Relaxed structures: I-42d CuAlSe2(101) on P-4m2 InGaAs2(100) [zincblende (110)]

3 cells of CuAlSe2(101) on 4 of InGaAs2(100), with [1-3-1] along [021]; the film is strained by −1.3% and −3.9% in the plane and +2.4% along its normal. The learned potential PET-MAD placed the film on the substrate, for up to three pairs of terminations. DFT then relaxed up to 6 Å on each side of the interface, with the rest of the substrate held and the rest of the film rigid, and the same atoms of each slab alone.

The interface (30 Al, 48 As, 30 Cu, 24 Ga, 24 In and 60 Se atoms), relaxed in r2SCAN+rVV10:
216
Lattice="8.2574 5.929 0 -8.2574 5.929 0 0 0 64" pbc="T T F"
As -0.004 1.472 7.365
As -4.132 7.401 7.365
As -0.004 7.401 7.365
As 4.125 7.401 7.365
Ga -2.068 2.571 8.134
Ga 2.061 2.571 8.134
Ga -2.068 8.5 8.134
Ga 2.061 8.5 8.134
In 0.001 0.029 9.6
In -4.128 5.958 9.6
In 0.001 5.958 9.6
In 4.13 5.958 9.6
As -2.065 4.346 9.794
As 2.063 4.346 9.794
As -2.065 10.274 9.794
As 2.063 10.274 9.794
As 0.002 1.565 11.771
Ga -2.063 2.944 11.836
Ga 2.066 2.944 11.836
As -4.127 7.494 11.771
As 0.002 7.494 11.771
As 4.131 7.494 11.771
Ga -2.063 8.873 11.836
Ga 2.066 8.873 11.836
In 0 0 13.872
As -2.064 4.327 13.872
As 2.064 4.327 13.872
In -4.129 5.929 13.872
In 0 5.929 13.872
In 4.129 5.929 13.872
As -2.064 10.256 13.872
As 2.064 10.256 13.872
As 0 1.602 15.936
Ga -2.064 2.965 15.936
Ga 2.064 2.965 15.936
As -4.129 7.531 15.936
As 0 7.531 15.936
As 4.129 7.531 15.936
Ga -2.064 8.893 15.936
Ga 2.064 8.893 15.936
In 0 0 18
As -2.064 4.327 18
As 2.064 4.327 18
In -4.129 5.929 18
In 0 5.929 18
In 4.129 5.929 18
As -2.064 10.256 18
As 2.064 10.256 18
As 0 1.602 20.065
Ga -2.064 2.965 20.065
Ga 2.064 2.965 20.065
As -4.129 7.531 20.065
As 0 7.531 20.065
As 4.129 7.531 20.065
Ga -2.064 8.893 20.065
Ga 2.064 8.893 20.065
In 0 0 22.129
As -2.064 4.327 22.129
As 2.064 4.327 22.129
In -4.129 5.929 22.129
In 0 5.929 22.129
In 4.129 5.929 22.129
As -2.064 10.256 22.129
As 2.064 10.256 22.129
As 0 1.602 24.193
Ga -2.064 2.965 24.193
Ga 2.064 2.965 24.193
As -4.129 7.531 24.193
As 0 7.531 24.193
As 4.129 7.531 24.193
Ga -2.064 8.893 24.193
Ga 2.064 8.893 24.193
As -2.082 4.384 26.207
In -0.014 11.844 26.227
As 2.085 4.334 26.274
In -4.171 5.929 26.254
In 4.142 5.929 26.259
In 0.019 5.95 26.323
As -2.059 10.222 26.251
As 2.035 10.231 26.256
As 0.004 1.782 28.139
Ga -2.12 3.005 28.229
Ga 2.175 2.943 28.335
As -4.076 7.479 28.342
As 4.079 7.591 28.304
Ga 1.966 8.896 28.341
Ga -2.03 8.922 28.362
As -0.008 7.425 28.517
In 8.026 6.011 30
In 4.199 5.787 30.156
As -2.147 4.253 30.343
As 1.826 10.394 30.276
In -4.22 5.833 30.393
As -1.993 10.171 30.418
As 2.218 4.108 30.532
In 0.105 5.675 30.573
Se 2.438 7.381 32.117
Se -3.266 7.622 32.128
Se -0.233 1.62 32.212
Al 1.389 9.453 32.549
Al -1.759 3.382 32.614
Al 3.484 3.489 32.668
Se 5.031 5.205 33.347
Se -0.428 5.297 33.327
Se -5.705 5.315 33.537
Al -1.818 7.126 33.966
Al 1.013 1.044 34.134
Al 3.698 6.982 34.076
Se -0.299 8.933 34.309
Se -3.117 2.913 34.534
Se 2.286 2.98 34.663
Cu 6.479 4.662 35.202
Cu 0.916 4.831 35.269
Cu -4.415 4.712 35.44
Se -0.438 0.589 35.948
Se -3.096 6.629 35.914
Se 2.315 6.632 35.968
Cu 0.789 8.464 36.416
Cu -1.833 2.455 36.508
Cu -4.577 8.41 36.527
Se -0.389 4.234 37.187
Se 5.146 4.248 37.178
Se 2.355 10.14 37.216
Al -7.284 6.056 37.798
Al -1.779 6.056 37.798
Al 3.726 6.056 37.798
Se 2.376 1.919 38.45
Se -0.376 7.848 38.45
Se 5.129 7.848 38.45
Al -4.533 3.709 39.1
Al 0.972 3.709 39.1
Al -1.781 9.638 39.1
Se -3.109 5.497 39.703
Se 2.396 5.497 39.703
Se -0.357 11.426 39.703
Cu -1.813 1.341 40.361
Cu -4.565 7.27 40.361
Cu 0.94 7.27 40.361
Se -0.356 3.127 40.996
Se -3.109 9.056 40.996
Se 2.396 9.056 40.996
Cu -1.811 4.913 41.631
Cu 3.694 4.913 41.631
Cu 0.941 10.842 41.631
Se -5.863 6.689 42.289
Se -0.358 6.689 42.289
Se 5.147 6.689 42.289
Al 0.973 2.546 42.891
Al -1.779 8.475 42.891
Al 3.726 8.475 42.891
Se -3.129 4.338 43.542
Se 2.376 4.338 43.542
Se -0.376 10.267 43.542
Al -4.533 6.128 44.192
Al 0.972 6.128 44.192
Al 6.477 6.128 44.192
Se -0.357 1.987 44.796
Se -3.109 7.916 44.796
Se 2.396 7.916 44.796
Cu -1.813 3.76 45.454
Cu 3.692 3.76 45.454
Cu 0.94 9.689 45.454
Se -5.861 5.546 46.089
Se -0.356 5.546 46.089
Se 5.149 5.546 46.089
Cu 0.941 1.403 46.723
Cu -1.811 7.332 46.723
Cu 3.694 7.332 46.723
Se -3.11 3.179 47.382
Se 2.395 3.179 47.382
Se -0.358 9.108 47.382
Al -4.532 4.965 47.984
Al 0.973 4.965 47.984
Al 6.478 4.965 47.984
Se -0.376 0.828 48.635
Se -3.129 6.757 48.635
Se 2.376 6.757 48.635
Al -1.781 2.618 49.285
Al -4.533 8.547 49.285
Al 0.972 8.547 49.285
Se -5.862 4.406 49.888
Se -0.357 4.406 49.888
Se 5.148 4.406 49.888
Cu -7.317 6.179 50.546
Cu -1.813 6.179 50.546
Cu 3.692 6.179 50.546
Se 2.396 2.036 51.181
Se -0.356 7.965 51.181
Se 5.149 7.965 51.181
Cu -4.544 3.847 51.804
Cu 0.961 3.847 51.804
Cu -1.792 9.776 51.804
Se -3.101 5.626 52.483
Se 2.404 5.626 52.483
Se -0.348 11.555 52.483
Al -1.755 1.495 53.073
Al -4.507 7.424 53.073
Al 0.998 7.424 53.073
Se -0.403 3.357 53.704
Se -3.155 9.286 53.704
Se 2.35 9.286 53.704
Al -1.872 5.092 54.504
Al 3.633 5.092 54.504
Al 0.88 11.021 54.504
Se -5.985 7.026 54.908
Se -0.48 7.026 54.908
Se 5.025 7.026 54.908
Cu -4.172 3.307 55.286
Cu 1.333 3.307 55.286
Cu -1.42 9.236 55.286
Cu -4.352 5.791 55.849
Cu 1.153 5.791 55.849
Cu 6.657 5.791 55.849
Se -2.701 4.507 56.639
Se 2.804 4.507 56.639
Se 0.051 10.436 56.639

The strained slab of I-42d CuAlSe2(101) alone (30 Al, 30 Cu and 60 Se atoms), relaxed in r2SCAN+rVV10:
120
Lattice="8.2574 5.929 0 -8.2574 5.929 0 0 0 38.4" pbc="T T F"
Se -0.403 1.698 6.94
Se -3.155 7.626 6.938
Se 2.35 7.627 6.939
Se -5.802 5.396 7.944
Se -0.297 5.397 7.944
Se 5.208 5.396 7.944
Al -1.352 3.353 8.195
Al 4.153 3.352 8.195
Al 1.401 9.282 8.196
Al 0.961 1.106 8.745
Al -1.792 7.035 8.744
Al 3.713 7.035 8.744
Se -3.243 2.993 9.517
Se 2.262 2.993 9.517
Se -0.491 8.922 9.517
Cu -4.729 4.829 9.987
Cu 0.777 4.829 9.987
Cu 6.281 4.829 9.987
Se -0.373 0.599 10.691
Se -3.125 6.527 10.691
Se 2.38 6.528 10.691
Cu -1.779 2.43 11.303
Cu -4.532 8.358 11.303
Cu 0.973 8.359 11.303
Se -5.886 4.247 12.007
Se -0.382 4.246 12.007
Se 5.123 4.246 12.007
Al -7.286 6.063 12.604
Al -1.781 6.063 12.604
Al 3.724 6.063 12.604
Se 2.374 1.926 13.255
Se -0.378 7.855 13.255
Se 5.127 7.855 13.255
Al -4.535 3.716 13.905
Al 0.97 3.716 13.905
Al -1.783 9.645 13.905
Se -3.111 5.503 14.508
Se 2.394 5.503 14.508
Se -0.359 11.432 14.508
Cu -1.815 1.348 15.166
Cu -4.567 7.277 15.166
Cu 0.938 7.277 15.166
Se -0.358 3.134 15.801
Se -3.111 9.063 15.801
Se 2.394 9.063 15.801
Cu -1.813 4.92 16.436
Cu 3.692 4.92 16.436
Cu 0.939 10.849 16.436
Se -5.865 6.696 17.095
Se -0.36 6.695 17.095
Se 5.145 6.696 17.095
Al 0.971 2.553 17.696
Al -1.781 8.482 17.696
Al 3.724 8.482 17.696
Se -3.131 4.345 18.348
Se 2.374 4.345 18.348
Se -0.378 10.274 18.348
Al -4.535 6.135 18.998
Al 0.97 6.135 18.998
Al 6.475 6.135 18.998
Se -0.359 1.994 19.601
Se -3.111 7.923 19.601
Se 2.394 7.923 19.601
Cu -1.815 3.767 20.259
Cu 3.69 3.767 20.259
Cu 0.938 9.696 20.259
Se -5.863 5.553 20.894
Se -0.358 5.553 20.894
Se 5.146 5.553 20.894
Cu 0.939 1.41 21.529
Cu -1.813 7.339 21.529
Cu 3.692 7.339 21.529
Se -3.112 3.186 22.187
Se 2.393 3.186 22.187
Se -0.36 9.115 22.187
Al -4.534 4.972 22.789
Al 0.971 4.972 22.789
Al 6.476 4.972 22.789
Se -0.378 0.835 23.44
Se -3.131 6.764 23.44
Se 2.374 6.764 23.44
Al -1.783 2.625 24.09
Al -4.535 8.554 24.09
Al 0.97 8.554 24.09
Se -5.864 4.413 24.694
Se -0.359 4.413 24.694
Se 5.146 4.413 24.694
Cu -7.32 6.186 25.352
Cu -1.815 6.186 25.352
Cu 3.69 6.186 25.352
Se 2.394 2.043 25.987
Se -0.359 7.972 25.987
Se 5.146 7.972 25.987
Cu -4.546 3.854 26.61
Cu 0.958 3.854 26.61
Cu -1.794 9.783 26.61
Se -3.103 5.633 27.288
Se 2.402 5.633 27.288
Se -0.35 11.562 27.288
Al -1.757 1.502 27.878
Al -4.509 7.431 27.878
Al 0.996 7.431 27.878
Se -0.405 3.364 28.509
Se -3.157 9.293 28.509
Se 2.348 9.293 28.509
Al -1.875 5.099 29.309
Al 3.63 5.099 29.309
Al 0.878 11.028 29.309
Se -5.987 7.033 29.713
Se -0.482 7.033 29.713
Se 5.022 7.033 29.713
Cu -4.174 3.314 30.091
Cu 1.331 3.314 30.091
Cu -1.422 9.243 30.091
Cu -4.354 5.798 30.654
Cu 1.15 5.798 30.654
Cu 6.655 5.798 30.654
Se -2.703 4.514 31.444
Se 2.802 4.514 31.444
Se 0.049 10.443 31.444

The interface (30 Al, 48 As, 30 Cu, 24 Ga, 24 In and 60 Se atoms), relaxed in r2SCAN+rVV10:
216
Lattice="8.2574 5.929 0 -8.2574 5.929 0 0 0 64" pbc="T T F"
As -0.004 1.472 7.387
As -4.132 7.401 7.387
As -0.004 7.401 7.387
As 4.125 7.401 7.387
Ga -2.068 2.571 8.156
Ga 2.061 2.571 8.156
Ga -2.068 8.5 8.156
Ga 2.061 8.5 8.156
In 0.001 0.029 9.622
In -4.128 5.958 9.622
In 0.001 5.958 9.622
In 4.13 5.958 9.622
As -2.065 4.346 9.817
As 2.063 4.346 9.817
As -2.065 10.274 9.817
As 2.063 10.274 9.817
As 0.002 1.565 11.793
As -4.127 7.494 11.793
As 0.002 7.494 11.793
As 4.131 7.494 11.793
Ga -2.063 2.944 11.858
Ga 2.066 2.944 11.858
Ga -2.063 8.873 11.858
Ga 2.066 8.873 11.858
In 0 0 13.894
As -2.064 4.327 13.894
As 2.064 4.327 13.894
In -4.129 5.929 13.894
In 0 5.929 13.894
In 4.129 5.929 13.894
As -2.064 10.256 13.894
As 2.064 10.256 13.894
As 0 1.602 15.958
Ga -2.064 2.965 15.958
Ga 2.064 2.965 15.958
As -4.129 7.531 15.958
As 0 7.531 15.958
As 4.129 7.531 15.958
Ga -2.064 8.893 15.958
Ga 2.064 8.893 15.958
In 0 0 18.023
As -2.064 4.327 18.023
As 2.064 4.327 18.023
In -4.129 5.929 18.023
In 0 5.929 18.023
In 4.129 5.929 18.023
As -2.064 10.256 18.023
As 2.064 10.256 18.023
As 0 1.602 20.087
Ga -2.064 2.965 20.087
Ga 2.064 2.965 20.087
As -4.129 7.531 20.087
As 0 7.531 20.087
As 4.129 7.531 20.087
Ga -2.064 8.893 20.087
Ga 2.064 8.893 20.087
In 0 0 22.151
As -2.064 4.327 22.151
As 2.064 4.327 22.151
In -4.129 5.929 22.151
In 0 5.929 22.151
In 4.129 5.929 22.151
As -2.064 10.256 22.151
As 2.064 10.256 22.151
As 0 1.602 24.216
Ga -2.064 2.965 24.216
Ga 2.064 2.965 24.216
As -4.129 7.531 24.216
As 0 7.531 24.216
As 4.129 7.531 24.216
Ga -2.064 8.893 24.216
Ga 2.064 8.893 24.216
As -2.067 4.38 26.209
In 4.113 5.885 26.246
As 2.09 10.273 26.242
In -0.008 11.8 26.224
As 2.042 4.309 26.293
In -4.128 5.994 26.337
In 0.009 5.975 26.329
As -2.08 10.216 26.327
Ga -2.065 2.897 28.139
As 0.002 1.581 28.235
As 4.107 7.532 28.257
Ga 2.1 8.931 28.295
Ga 2.001 2.994 28.405
As -0.006 7.604 28.432
As -4.138 7.561 28.486
Ga -2.083 8.95 28.497
As -1.993 4.019 30.235
In -0.022 5.678 30.184
In 4.034 5.876 30.24
In 0.113 11.765 30.184
In -4.007 5.627 30.256
As 2.09 10.155 30.399
As 2.06 4.192 30.551
As 6.166 4.454 30.573
Cu -1.276 2.804 32.033
Cu 1.887 8.788 32.212
Se -2.166 6.866 32.289
Cu -3.003 9.092 32.332
Se 0.103 1.024 32.588
Se 3.109 6.864 32.562
Cu 1.711 4.917 32.939
Cu -1.335 10.894 32.953
Cu -3.545 5.389 33.431
Se 3.231 3.191 33.747
Se 0.229 9.215 33.828
Se -2.556 3.296 33.965
Al 1.647 1.486 34.322
Al -1.107 7.311 34.377
Al 4.366 7.337 34.491
Se 0.358 5.488 34.893
Se 5.816 5.539 35.046
Se -5.263 5.583 35.014
Al 4.44 3.726 35.728
Al -1.054 3.763 35.731
Al 1.637 9.671 35.692
Se 0.357 1.957 36.294
Se -2.411 7.831 36.319
Se 3.005 7.861 36.369
Cu 1.56 6.025 36.908
Cu -3.905 6.065 36.939
Cu 7.154 6.096 36.954
Se -2.43 4.282 37.598
Se 3.075 4.282 37.598
Se 0.322 10.211 37.598
Cu 1.62 2.496 38.233
Cu -1.132 8.425 38.233
Cu 4.373 8.425 38.233
Se -5.184 6.65 38.891
Se 0.321 6.65 38.891
Se 5.826 6.65 38.891
Al -6.605 4.863 39.493
Al -1.1 4.863 39.493
Al 4.404 4.863 39.493
Se 0.302 3.071 40.144
Se -2.45 9 40.144
Se 3.055 9 40.144
Al -1.102 1.281 40.794
Al -3.854 7.21 40.794
Al 1.651 7.21 40.794
Se -2.43 5.422 41.397
Se 3.075 5.422 41.397
Se 0.322 11.351 41.397
Cu -3.886 3.649 42.056
Cu 1.619 3.649 42.056
Cu -1.134 9.578 42.056
Se -2.43 1.863 42.691
Se -5.183 7.792 42.691
Se 0.322 7.792 42.691
Cu -6.637 6.006 43.325
Cu -1.132 6.006 43.325
Cu 4.373 6.006 43.325
Se -5.184 4.23 43.984
Se 0.321 4.23 43.984
Se 5.826 4.23 43.984
Al -1.1 2.444 44.586
Al -3.853 8.373 44.586
Al 1.652 8.373 44.586
Se 0.302 0.652 45.237
Se -2.45 6.581 45.237
Se 3.055 6.581 45.237
Al -3.854 4.791 45.887
Al 1.651 4.791 45.887
Al -1.102 10.72 45.887
Se -2.43 3.003 46.49
Se 3.075 3.003 46.49
Se 0.322 8.932 46.49
Cu 1.619 1.23 47.148
Cu -1.134 7.159 47.148
Cu 4.371 7.159 47.148
Se -5.183 5.373 47.783
Se 0.322 5.373 47.783
Se 5.827 5.373 47.783
Cu -1.132 3.587 48.418
Cu 4.373 3.587 48.418
Cu 1.62 9.516 48.418
Se 0.321 1.811 49.077
Se -2.432 7.74 49.077
Se 3.073 7.74 49.077
Al -3.853 5.954 49.678
Al 1.652 5.954 49.678
Al 7.157 5.954 49.678
Se -2.45 4.162 50.33
Se 3.055 4.162 50.33
Se 0.302 10.091 50.33
Al 1.651 2.372 50.98
Al -1.102 8.301 50.98
Al 4.403 8.301 50.98
Se -5.208 6.486 51.563
Se 0.297 6.486 51.563
Se 5.802 6.486 51.563
Cu -1.08 4.66 52.278
Cu 4.425 4.66 52.278
Cu 1.672 10.589 52.278
Se 0.307 2.821 52.883
Se -2.445 8.75 52.883
Se 3.06 8.75 52.883
Cu -1.318 1.121 53.596
Cu -4.07 7.05 53.596
Cu 1.435 7.05 53.596
Se -2.558 5.226 54.055
Se 2.947 5.226 54.055
Se 0.195 11.155 54.055
Al -3.862 3.343 54.828
Al 1.643 3.344 54.828
Al -1.109 9.273 54.828
Al -6.168 5.591 55.376
Al -0.663 5.591 55.376
Al 4.842 5.591 55.376
Se -2.37 1.706 55.639
Se -5.123 7.635 55.639
Se 0.382 7.635 55.639
Se -5.232 3.926 56.627
Se 0.272 3.926 56.627
Se -2.48 9.855 56.627

The strained slab of I-42d CuAlSe2(101) alone (30 Al, 30 Cu and 60 Se atoms), relaxed in r2SCAN+rVV10:
120
Lattice="8.2574 5.929 0 -8.2574 5.929 0 0 0 38.4" pbc="T T F"
Se 0.729 0.795 6.955
Se -2.023 6.724 6.955
Se 3.482 6.723 6.955
Cu -0.92 2.098 7.697
Cu -3.672 8.027 7.697
Cu 1.833 8.027 7.697
Cu -3.514 5.531 8.303
Cu 1.991 5.53 8.302
Cu 7.496 5.53 8.302
Se -2.553 3.318 8.671
Se 2.952 3.318 8.671
Se 0.2 9.247 8.671
Al 1.545 1.396 9.092
Al -1.208 7.325 9.092
Al 4.298 7.325 9.092
Se -5.238 5.594 9.885
Se 0.267 5.593 9.885
Se 5.772 5.594 9.885
Al -1.086 3.73 10.525
Al 4.419 3.731 10.525
Al 1.666 9.659 10.525
Se 0.326 1.933 11.112
Se -2.427 7.862 11.113
Se 3.078 7.862 11.113
Cu -3.872 6.083 11.787
Cu 1.633 6.083 11.787
Cu 7.138 6.083 11.787
Se -2.436 4.272 12.414
Se 3.069 4.272 12.414
Se 0.316 10.201 12.414
Cu 1.614 2.486 13.049
Cu -1.138 8.415 13.049
Cu 4.367 8.415 13.049
Se -5.19 6.64 13.707
Se 0.315 6.64 13.707
Se 5.82 6.64 13.707
Al -6.612 4.853 14.309
Al -1.107 4.853 14.309
Al 4.398 4.853 14.309
Se 0.296 3.061 14.96
Se -2.456 8.99 14.96
Se 3.049 8.99 14.96
Al -1.108 1.271 15.61
Al -3.861 7.2 15.61
Al 1.644 7.2 15.61
Se -2.437 5.413 16.213
Se 3.068 5.413 16.213
Se 0.316 11.342 16.213
Cu -3.892 3.639 16.872
Cu 1.613 3.639 16.872
Cu -1.14 9.568 16.872
Se -2.436 1.853 17.506
Se -5.189 7.782 17.506
Se 0.316 7.782 17.506
Cu -6.643 5.996 18.141
Cu -1.138 5.996 18.141
Cu 4.366 5.996 18.141
Se -5.19 4.221 18.8
Se 0.315 4.221 18.8
Se 5.82 4.221 18.8
Al -1.107 2.434 19.401
Al -3.859 8.363 19.401
Al 1.646 8.363 19.401
Se 0.296 0.642 20.053
Se -2.456 6.571 20.053
Se 3.049 6.571 20.053
Al -3.861 4.781 20.703
Al 1.644 4.781 20.703
Al -1.108 10.71 20.703
Se -2.437 2.993 21.306
Se 3.068 2.993 21.306
Se 0.316 8.922 21.306
Cu 1.613 1.22 21.964
Cu -1.14 7.149 21.964
Cu 4.365 7.149 21.964
Se -5.189 5.363 22.599
Se 0.316 5.363 22.599
Se 5.821 5.363 22.599
Cu -1.138 3.577 23.234
Cu 4.367 3.577 23.234
Cu 1.614 9.506 23.234
Se 0.315 1.801 23.893
Se -2.438 7.73 23.893
Se 3.067 7.73 23.893
Al -3.859 5.944 24.494
Al 1.646 5.944 24.494
Al 7.151 5.944 24.494
Se -2.456 4.152 25.146
Se 3.049 4.152 25.146
Se 0.296 10.081 25.146
Al 1.644 2.362 25.796
Al -1.108 8.291 25.796
Al 4.397 8.291 25.796
Se -5.214 6.476 26.379
Se 0.291 6.476 26.379
Se 5.796 6.476 26.379
Cu -1.086 4.65 27.094
Cu 4.419 4.65 27.094
Cu 1.666 10.579 27.094
Se 0.301 2.811 27.699
Se -2.451 8.74 27.699
Se 3.054 8.74 27.699
Cu -1.324 1.111 28.412
Cu -4.077 7.04 28.412
Cu 1.428 7.04 28.412
Se -2.564 5.217 28.871
Se 2.941 5.217 28.871
Se 0.189 11.146 28.871
Al -3.868 3.334 29.644
Al 1.637 3.334 29.644
Al -1.116 9.263 29.644
Al -6.174 5.581 30.192
Al -0.669 5.581 30.192
Al 4.835 5.581 30.192
Se -5.129 7.625 30.454
Se 0.376 7.625 30.454
Se 5.881 7.625 30.454
Se -5.239 3.917 31.443
Se 0.266 3.917 31.443
Se -2.486 9.846 31.443

The interface (30 Al, 48 As, 30 Cu, 24 Ga, 24 In and 60 Se atoms), relaxed in r2SCAN+rVV10:
216
Lattice="8.2574 5.929 0 -8.2574 5.929 0 0 0 64" pbc="T T F"
As -2.07 4.101 7.462
As 2.058 4.101 7.462
As -2.07 10.031 7.462
As 2.058 10.031 7.462
In -4.135 5.509 8.1
In -0.006 5.509 8.1
In 4.123 5.509 8.1
In -0.006 11.438 8.1
As 0 1.605 9.708
Ga -2.063 2.978 9.662
Ga 2.066 2.978 9.662
As -4.128 7.534 9.708
As 0 7.534 9.708
As 4.129 7.534 9.708
Ga -2.063 8.907 9.662
Ga 2.066 8.907 9.662
As -2.064 4.307 11.777
As 2.065 4.307 11.777
In -4.128 5.923 11.8
In 0.001 5.923 11.8
In 4.13 5.923 11.8
As -2.064 10.236 11.777
As 2.065 10.236 11.777
In 0.001 11.852 11.8
As 0 1.602 13.85
Ga -2.064 2.965 13.85
Ga 2.064 2.965 13.85
As -4.129 7.531 13.85
As 0 7.531 13.85
As 4.129 7.531 13.85
Ga -2.064 8.893 13.85
Ga 2.064 8.893 13.85
In 0 0 15.914
As -2.064 4.327 15.914
As 2.064 4.327 15.914
In -4.129 5.929 15.914
In 0 5.929 15.914
In 4.129 5.929 15.914
As -2.064 10.256 15.914
As 2.064 10.256 15.914
As 0 1.602 17.978
Ga -2.064 2.965 17.978
Ga 2.064 2.965 17.978
As -4.129 7.531 17.978
As 0 7.531 17.978
As 4.129 7.531 17.978
Ga -2.064 8.893 17.978
Ga 2.064 8.893 17.978
In 0 0 20.043
As -2.064 4.327 20.043
As 2.064 4.327 20.043
In -4.129 5.929 20.043
In 0 5.929 20.043
In 4.129 5.929 20.043
As -2.064 10.256 20.043
As 2.064 10.256 20.043
As 0 1.602 22.107
Ga -2.064 2.965 22.107
Ga 2.064 2.965 22.107
As -4.129 7.531 22.107
As 0 7.531 22.107
As 4.129 7.531 22.107
Ga -2.064 8.893 22.107
Ga 2.064 8.893 22.107
In 0 0 24.171
As -2.064 4.327 24.171
As 2.064 4.327 24.171
In -4.129 5.929 24.171
In 0 5.929 24.171
In 4.129 5.929 24.171
As -2.064 10.256 24.171
As 2.064 10.256 24.171
Ga -2.089 2.924 26.201
Ga 2.065 2.908 26.184
As -4.105 7.53 26.238
As 0.005 7.543 26.215
Ga -2.052 8.914 26.233
Ga 2.07 8.91 26.221
As -0.017 1.563 26.299
As 4.111 7.487 26.287
As -2.123 4.321 28.216
As 2.082 4.27 28.21
As -6.21 4.474 28.23
In -0.005 5.802 28.167
As -2.034 10.29 28.324
In 4.09 5.904 28.419
In -4.084 6.012 28.373
In -0.036 0.119 28.535
Ga 2.078 8.578 29.791
Ga -1.905 8.595 30.084
Ga -2.211 2.922 30.226
Ga 2.184 2.912 30.241
As 0.119 7.263 30.275
As -4.04 7.504 30.539
As -0.059 1.777 30.641
As 4.029 7.429 30.57
Cu 0.766 5.989 32.052
Cu -4.234 6.005 32.245
Se -0.297 10.004 32.17
Cu 7.277 6.327 32.343
Se -3.038 4.038 32.38
Se 2.099 4.144 32.413
Cu 3.76 8.098 32.928
Cu 0.697 2.173 32.965
Cu -1.621 8.521 33.359
Se 5.209 6.325 33.697
Se -6.021 6.366 33.734
Se -0.587 6.446 33.914
Al 3.632 4.596 34.207
Al 0.817 10.417 34.226
Al -1.877 4.516 34.385
Se 2.33 8.642 34.803
Se -0.442 2.731 35.011
Se -3.309 8.701 34.96
Al -4.644 6.838 35.617
Al 6.434 6.834 35.667
Al 0.942 6.905 35.655
Se 2.346 5.086 36.184
Se -0.413 10.942 36.228
Se -3.253 5.035 36.264
Cu 3.541 9.148 36.827
Cu 0.908 3.308 36.9
Cu -1.916 9.192 36.861
Se -5.955 7.397 37.518
Se -0.45 7.397 37.518
Se 5.055 7.397 37.518
Cu -7.41 5.611 38.153
Cu -1.905 5.611 38.153
Cu 3.6 5.611 38.153
Se -0.452 3.836 38.812
Se 5.053 3.836 38.812
Se 2.301 9.765 38.812
Al -1.873 2.049 39.413
Al -4.625 7.978 39.413
Al 0.879 7.978 39.413
Se -3.223 6.186 40.065
Se 2.282 6.186 40.065
Se 7.787 6.186 40.065
Al -4.627 4.396 40.715
Al 0.878 4.396 40.715
Al -1.874 10.325 40.715
Se -3.203 2.608 41.318
Se 2.302 2.608 41.318
Se -0.451 8.537 41.318
Cu 0.846 0.835 41.976
Cu -1.906 6.764 41.976
Cu 3.599 6.764 41.976
Se -5.955 4.978 42.611
Se -0.45 4.978 42.611
Se 5.055 4.978 42.611
Cu -1.905 3.192 43.245
Cu 3.6 3.192 43.245
Cu 0.848 9.121 43.245
Se -0.452 1.416 43.904
Se -3.204 7.346 43.904
Se 2.301 7.346 43.904
Al -4.625 5.559 44.506
Al 0.88 5.559 44.506
Al 6.385 5.559 44.506
Se -3.223 3.767 45.157
Se 2.282 3.767 45.157
Se -0.47 9.696 45.157
Al 0.878 1.977 45.807
Al -1.874 7.906 45.807
Al 3.631 7.906 45.807
Se -5.955 6.118 46.41
Se -0.45 6.118 46.41
Se 5.054 6.118 46.41
Cu -1.906 4.345 47.069
Cu 3.599 4.345 47.069
Cu 0.846 10.274 47.069
Se -0.45 2.559 47.704
Se -3.203 8.488 47.704
Se 2.302 8.488 47.704
Cu -4.657 6.702 48.338
Cu 0.848 6.702 48.338
Cu 6.353 6.702 48.338
Se -3.204 4.926 48.997
Se 2.301 4.926 48.997
Se -0.452 10.855 48.997
Al 0.879 3.14 49.599
Al -1.873 9.069 49.599
Al 3.632 9.069 49.599
Se -5.975 7.277 50.25
Se -0.47 7.277 50.25
Se 5.035 7.277 50.25
Al -7.379 5.487 50.9
Al -1.874 5.487 50.9
Al 3.631 5.487 50.9
Se -0.475 3.672 51.484
Se 5.029 3.672 51.484
Se 2.277 9.601 51.484
Cu -1.853 1.846 52.198
Cu -4.605 7.775 52.198
Cu 0.9 7.775 52.198
Se -3.218 5.936 52.803
Se 2.287 5.936 52.803
Se 7.792 5.936 52.803
Cu -4.843 4.236 53.516
Cu 0.662 4.236 53.516
Cu -2.09 10.165 53.516
Se -3.33 2.413 53.975
Se 2.175 2.413 53.975
Se -0.578 8.341 53.975
Al -7.387 6.459 54.748
Al -1.882 6.459 54.748
Al 3.623 6.459 54.748
Al -1.436 2.777 55.297
Al -4.188 8.706 55.297
Al 1.317 8.706 55.297
Se -5.895 4.821 55.559
Se -0.39 4.821 55.559
Se 5.115 4.821 55.559
Se -0.5 1.113 56.548
Se -3.252 7.042 56.548
Se 2.252 7.042 56.548
